Relaxed structures from a DFT study of these cases:
- the reaction CuH* + Cl* + H2(g) → CuH2* + HCl(g) at a top Cu atom (originally bonded to 4 Cl) on CuCl2(001)
- the reaction CuH2* → Cu vacancy + CuH2(g) at a top Cu atom (originally bonded to 4 Cl) on CuCl2(001)
- the reaction Cu* + 2 Cl* → Cu vacancy + CuCl2(g) at a top Cu atom (originally bonded to 4 Cl) on CuCl2(001)
- the reaction Cu* + 2 Cl* + 2 H2(g) → Cu vacancy + CuH2(g) + 2 HCl(g) at a top Cu atom (originally bonded to 4 Cl) on CuCl2(001)
- the etch reaction CuCl2(s) + 2 H2(g) → CuH2(g) + 2 HCl(g) of bulk CuCl2 (C2/m)
- a top Cu atom (originally bonded to 4 Cl) carrying 1 H (the surface has 1 Cl fewer) on CuCl2(001)
- a top Cu atom (originally bonded to 4 Cl) carrying 2 H (the surface has 2 Cl fewer) on CuCl2(001)

They can include metastable forms and reference structures, such as a clean host or a free molecule. Learned potentials proposed many of the starting structures, and made any amorphous part.

A slab (Cl58Cu30H2, net moment 28 μB), relaxed in r2SCAN+rVV10 with the first 30 atoms held:
90
Lattice="13.0369 0 0 -2.5868 12.7777 0 0 0 27.5" pbc="T T F"
Cl 9.778 0.508 6
Cl 6.129 1.36 6
Cl 2.48 2.212 6.001
Cl 11.868 3.064 6
Cl 8.219 3.916 6
Cl 4.57 4.767 6.001
Cl 0.921 5.619 6
Cl 10.309 6.471 6
Cl 6.66 7.323 6.001
Cl 3.011 8.175 6
Cl -0.638 9.027 6
Cl 8.75 9.879 6
Cl 5.101 10.73 6
Cl 1.452 11.582 6
Cl -2.197 12.434 6.001
Cu 4.473 0.582 7.36
Cu 0.824 1.434 7.36
Cu 10.212 2.286 7.36
Cu 6.563 3.138 7.36
Cu 2.914 3.989 7.36
Cu -0.735 4.841 7.36
Cu 8.653 5.693 7.36
Cu 5.004 6.545 7.36
Cu 1.355 7.397 7.36
Cu 10.743 8.249 7.36
Cu 7.094 9.1 7.36
Cu 3.445 9.952 7.36
Cu -0.204 10.804 7.36
Cu 9.184 11.656 7.36
Cu 5.535 12.508 7.36
Cl 12.206 0.65 8.72
Cl 8.557 1.507 8.718
Cl 4.907 2.36 8.717
Cl 1.263 3.207 8.722
Cl 10.649 4.06 8.721
Cl 7 4.914 8.717
Cl 3.354 5.766 8.72
Cl -0.297 6.616 8.721
Cl 9.085 7.472 8.722
Cl 5.44 8.327 8.719
Cl 1.79 9.173 8.718
Cl -1.858 10.023 8.718
Cl 7.523 10.875 8.719
Cl 3.875 11.733 8.714
Cl 0.23 12.582 8.717
Cl 4.831 0.29 11.724
Cl 10.62 1.917 11.747
Cl 6.935 2.848 11.731
Cl 5.572 6.415 11.74
Cl 1.799 7.071 11.746
Cl 3.828 9.677 11.714
Cl 0.155 10.498 11.731
Cl 9.426 11.127 11.74
Cl 5.883 12.188 11.712
Cl 1.152 1.06 11.758
Cl 3.347 3.744 11.758
Cl -0.304 4.49 11.759
Cl 9.083 5.358 11.752
Cl 11.158 7.896 11.752
H 7.235 8.987 12.247
Cu 6.052 8.28 13.042
Cu 7.693 10.286 13.043
Cu 4.142 11.517 12.997
Cu 12.475 0.183 13.08
Cu 8.966 1.146 13.111
Cu 5.248 2.102 13.064
Cu 1.65 2.892 13.089
Cu 11.09 3.681 13.124
Cu 7.375 4.635 13.073
Cu 3.866 5.597 13.08
Cu 0.164 6.261 13.125
Cu 2.225 8.843 13.112
Cu -1.509 9.713 13.074
Cu 0.551 12.3 13.064
Cu 9.607 7.048 13.181
H 6.516 9.575 13.834
Cl 7.255 0.421 14.432
Cl 3.599 1.298 14.426
Cl -0.049 2.032 14.415
Cl 5.716 3.87 14.435
Cl 2.156 4.727 14.416
Cl 4.351 7.441 14.4
Cl 2.599 10.665 14.43
Cl -1.089 11.492 14.436
Cl 8.178 12.12 14.401
Cl 9.406 2.928 14.46
Cl 11.51 5.489 14.467
Cl 7.868 6.373 14.466
Cl 0.567 8.061 14.461
Cl 9.921 8.885 14.467

A slab (Cl58Cu30H2, net moment 28 μB), relaxed in r2SCAN+rVV10 with the first 30 atoms held:
90
Lattice="13.0369 0 0 -2.5868 12.7777 0 0 0 27.5" pbc="T T F"
Cl 9.778 0.508 6
Cl 6.129 1.36 6
Cl 2.48 2.212 6.001
Cl 11.868 3.064 6
Cl 8.219 3.916 6
Cl 4.57 4.767 6.001
Cl 0.921 5.619 6
Cl 10.309 6.471 6
Cl 6.66 7.323 6.001
Cl 3.011 8.175 6
Cl -0.638 9.027 6
Cl 8.75 9.879 6
Cl 5.101 10.73 6
Cl 1.452 11.582 6
Cl -2.197 12.434 6.001
Cu 4.473 0.582 7.36
Cu 0.824 1.434 7.36
Cu 10.212 2.286 7.36
Cu 6.563 3.138 7.36
Cu 2.914 3.989 7.36
Cu -0.735 4.841 7.36
Cu 8.653 5.693 7.36
Cu 5.004 6.545 7.36
Cu 1.355 7.397 7.36
Cu 10.743 8.249 7.36
Cu 7.094 9.1 7.36
Cu 3.445 9.952 7.36
Cu -0.204 10.804 7.36
Cu 9.184 11.656 7.36
Cu 5.535 12.508 7.36
Cl 12.205 0.656 8.718
Cl 8.557 1.505 8.72
Cl 4.909 2.357 8.715
Cl 1.252 3.214 8.713
Cl 10.646 4.064 8.719
Cl 6.991 4.919 8.718
Cl 3.348 5.766 8.723
Cl -0.295 6.618 8.722
Cl 9.09 7.469 8.716
Cl 5.439 8.322 8.715
Cl 1.792 9.173 8.724
Cl -1.856 10.024 8.723
Cl 7.52 10.889 8.709
Cl 3.876 11.729 8.72
Cl 0.232 12.577 8.723
H 3.743 9.874 11.15
H 4.177 9.283 11.292
Cl 7.601 8.867 11.583
Cl 6.933 2.819 11.741
Cl 3.316 3.512 11.662
Cl 8.968 5.412 11.746
Cl 4.87 0.235 11.788
Cl 1.209 1.082 11.766
Cl 10.569 1.956 11.777
Cl -0.373 4.561 11.787
Cl 1.776 7.127 11.849
Cl 11.155 7.92 11.778
Cl 0.263 10.418 11.792
Cl 9.644 11.354 11.751
Cl 5.896 12.141 11.837
Cl 5.191 6.397 11.87
Cu 3.363 5.525 12.722
Cu 7.899 10.578 13.027
Cu 12.569 0.361 13.114
Cu 8.88 1.212 13.145
Cu 5.274 2.047 13.113
Cu 1.662 2.887 13.094
Cu 11.008 3.738 13.122
Cu 7.341 4.591 13.105
Cu 9.451 7.166 13.103
Cu 6.191 7.911 13.085
Cu 1.724 8.963 13.149
Cu -1.504 9.714 13.118
Cu 0.629 12.271 13.129
Cu 0.045 6.296 13.218
Cu 4.562 11.369 13.481
Cl 2.743 10.486 14.35
Cl 5.683 3.853 14.439
Cl 2.07 4.748 14.389
Cl 7.687 6.457 14.429
Cl 6.146 9.743 14.374
Cl 3.618 1.27 14.488
Cl -0.019 2.141 14.463
Cl 9.331 3.02 14.47
Cl 11.339 5.519 14.489
Cl 9.839 8.952 14.453
Cl -1.009 11.459 14.482
Cl 8.327 12.311 14.451
Cl 7.245 0.573 14.594
Cl 0.361 7.99 14.682

A slab (Cl58Cu30H2, net moment 28 μB), relaxed in r2SCAN+rVV10 with the first 30 atoms held:
90
Lattice="13.0369 0 0 -2.5868 12.7777 0 0 0 27.5" pbc="T T F"
Cl 9.778 0.508 6
Cl 6.129 1.36 6
Cl 2.48 2.212 6.001
Cl 11.868 3.064 6
Cl 8.219 3.916 6
Cl 4.57 4.767 6.001
Cl 0.921 5.619 6
Cl 10.309 6.471 6
Cl 6.66 7.323 6.001
Cl 3.011 8.175 6
Cl -0.638 9.027 6
Cl 8.75 9.879 6
Cl 5.101 10.73 6
Cl 1.452 11.582 6
Cl -2.197 12.434 6.001
Cu 4.473 0.582 7.36
Cu 0.824 1.434 7.36
Cu 10.212 2.286 7.36
Cu 6.563 3.138 7.36
Cu 2.914 3.989 7.36
Cu -0.735 4.841 7.36
Cu 8.653 5.693 7.36
Cu 5.004 6.545 7.36
Cu 1.355 7.397 7.36
Cu 10.743 8.249 7.36
Cu 7.094 9.1 7.36
Cu 3.445 9.952 7.36
Cu -0.204 10.804 7.36
Cu 9.184 11.656 7.36
Cu 5.535 12.508 7.36
Cl 12.209 0.649 8.725
Cl 8.569 1.499 8.716
Cl 4.899 2.365 8.711
Cl 1.254 3.212 8.717
Cl 10.642 4.067 8.721
Cl 7 4.91 8.715
Cl 3.337 5.778 8.707
Cl -0.305 6.624 8.718
Cl 9.078 7.476 8.716
Cl 5.438 8.326 8.72
Cl 1.792 9.175 8.722
Cl -1.861 10.028 8.717
Cl 7.535 10.868 8.731
Cl 3.886 11.728 8.724
Cl 0.229 12.581 8.718
Cl 5.488 6.195 11.549
Cl 7.061 2.528 11.575
Cl 4.802 0.176 11.717
Cl 3.287 3.752 11.681
Cl 1.188 1.127 11.8
Cl 10.646 2.005 11.8
Cl -0.362 4.609 11.756
Cl 8.846 5.57 11.812
Cl 1.796 7.13 11.796
Cl 10.892 8.078 11.782
Cl 0.093 10.461 11.831
Cl 3.926 9.637 11.863
Cl 6.01 12.161 11.877
Cl 9.438 11.285 11.987
Cu 6.9 4.641 12.346
Cu 8.986 7.552 12.914
H 7.672 9.086 12.863
Cu 5.361 1.941 13.011
Cu 3.898 5.542 13.033
Cu 1.713 2.975 13.105
Cu 2.19 8.919 13.135
Cu 0.565 12.261 13.137
Cu 12.591 0.414 13.212
Cu 8.969 1.248 13.16
Cu 11.062 3.799 13.151
Cu 0.127 6.333 13.154
Cu -1.578 9.722 13.232
Cu 4.294 11.444 13.189
H 7.539 7.148 13.451
Cu 7.899 10.63 13.506
Cu 6.538 8.309 13.69
Cl 5.786 3.882 14.153
Cl 3.661 1.318 14.408
Cl 2.23 4.807 14.42
Cl 7.229 0.53 14.476
Cl 0.08 2.247 14.5
Cl 9.373 3.06 14.459
Cl 11.484 5.583 14.477
Cl 4.706 7.181 14.457
Cl 0.551 8.116 14.497
Cl 2.596 10.684 14.509
Cl -1.059 11.506 14.558
Cl 9.855 8.872 14.661
Cl 8.401 12.56 14.671
Cl 6.157 10.177 14.849

A molecule (CuH2, net moment 1 μB), relaxed in r2SCAN+rVV10:
3
CuH2
Cu -0.265 -0.138 -0.36
H -0.215 1.319 -0.042
H 0.48 -1.181 0.403
